Relaxed structures: Fm-3m LiF(100) on I4/mmm K2MgH4(001)

2 cells of LiF(100) on 1 of K2MgH4(001), with [010] along [010]; the film is strained by +0.5% and +0.5% in the plane and −0.1% along its normal. The learned potential PET-MAD placed the film on the substrate, for up to three pairs of terminations. DFT then relaxed up to 6 Å on each side of the interface, with the rest of the substrate held and the rest of the film rigid, and the same atoms of each slab alone.

The interface (18 F, 12 H, 6 K, 18 Li and 3 Mg atoms), relaxed in r2SCAN+rVV10:
57
Lattice="3.9862 0 0 0 3.9862 0 0 0 50.4" pbc="T T F"
K 1.99 1.988 7.392
H 3.979 3.982 7.356
H 1.991 0.004 9.346
Mg 3.985 0 9.331
H 0.003 1.993 9.35
K 1.987 1.989 11.266
H 3.983 3.985 11.334
H 1.993 1.993 14.036
K 0 0 14.086
H 1.993 0 16.035
H 0 1.993 16.035
Mg 1.993 1.993 16.035
K 0 0 17.984
H 1.993 1.993 18.034
H 3.961 0.017 20.729
K 1.967 2.01 20.783
H 1.965 0.019 22.72
Mg 3.958 0.02 22.725
H 3.959 2.013 22.72
K 1.967 2.01 24.647
H 3.952 0.026 24.711
Li 3.926 0.051 26.892
F 1.93 0.058 27.109
F 3.919 2.047 27.109
Li 1.926 2.052 27.367
Li 1.927 0.059 29.15
F 3.92 0.057 29.149
Li 3.919 2.05 29.15
F 1.926 2.051 29.187
F 1.925 0.059 31.147
Li 3.918 0.058 31.139
F 3.918 2.052 31.147
Li 1.924 2.052 31.163
Li 1.924 0.06 33.133
F 3.917 0.06 33.133
F 1.924 2.053 33.133
Li 3.917 2.053 33.133
F 1.924 0.06 35.115
Li 3.917 0.06 35.115
Li 1.924 2.053 35.115
F 3.917 2.053 35.115
Li 1.924 0.06 37.096
F 3.917 0.06 37.096
F 1.924 2.053 37.096
Li 3.917 2.053 37.096
F 1.924 0.06 39.077
Li 3.917 0.06 39.077
Li 1.924 2.053 39.077
F 3.917 2.053 39.077
Li 1.929 0.061 41.071
F 3.918 0.06 41.06
F 1.925 2.053 41.06
Li 3.922 2.054 41.071
Li 3.92 0.058 42.999
Li 1.927 2.051 42.999
F 1.927 0.06 43.08
F 3.92 2.054 43.08

The strained slab of Fm-3m LiF(100) alone (18 F and 18 Li atoms), relaxed in r2SCAN+rVV10:
36
Lattice="3.9862 0 0 0 3.9862 0 0 0 30.24" pbc="T T F"
F 1.919 0.065 7.167
Li 3.912 0.062 7.225
Li 1.919 2.056 7.229
F 3.912 2.058 7.167
Li 1.918 0.065 9.16
F 3.912 0.065 9.173
F 1.919 2.058 9.173
Li 3.911 2.056 9.16
F 1.918 0.065 11.155
Li 3.91 0.065 11.155
Li 1.916 2.059 11.156
F 3.911 2.059 11.155
Li 1.918 0.066 13.14
F 3.911 0.066 13.14
F 1.918 2.059 13.14
Li 3.911 2.059 13.14
F 1.918 0.066 15.121
Li 3.911 0.066 15.121
Li 1.918 2.059 15.121
F 3.911 2.059 15.121
Li 1.918 0.066 17.102
F 3.911 0.066 17.102
F 1.918 2.059 17.102
Li 3.911 2.059 17.102
F 1.918 0.066 19.083
Li 3.911 0.066 19.083
Li 1.918 2.059 19.083
F 3.911 2.059 19.083
Li 1.923 0.067 21.077
F 3.912 0.066 21.066
F 1.919 2.059 21.066
Li 3.916 2.06 21.077
Li 3.913 0.064 23.005
Li 1.92 2.057 23.005
F 1.92 0.066 23.087
F 3.913 2.059 23.087
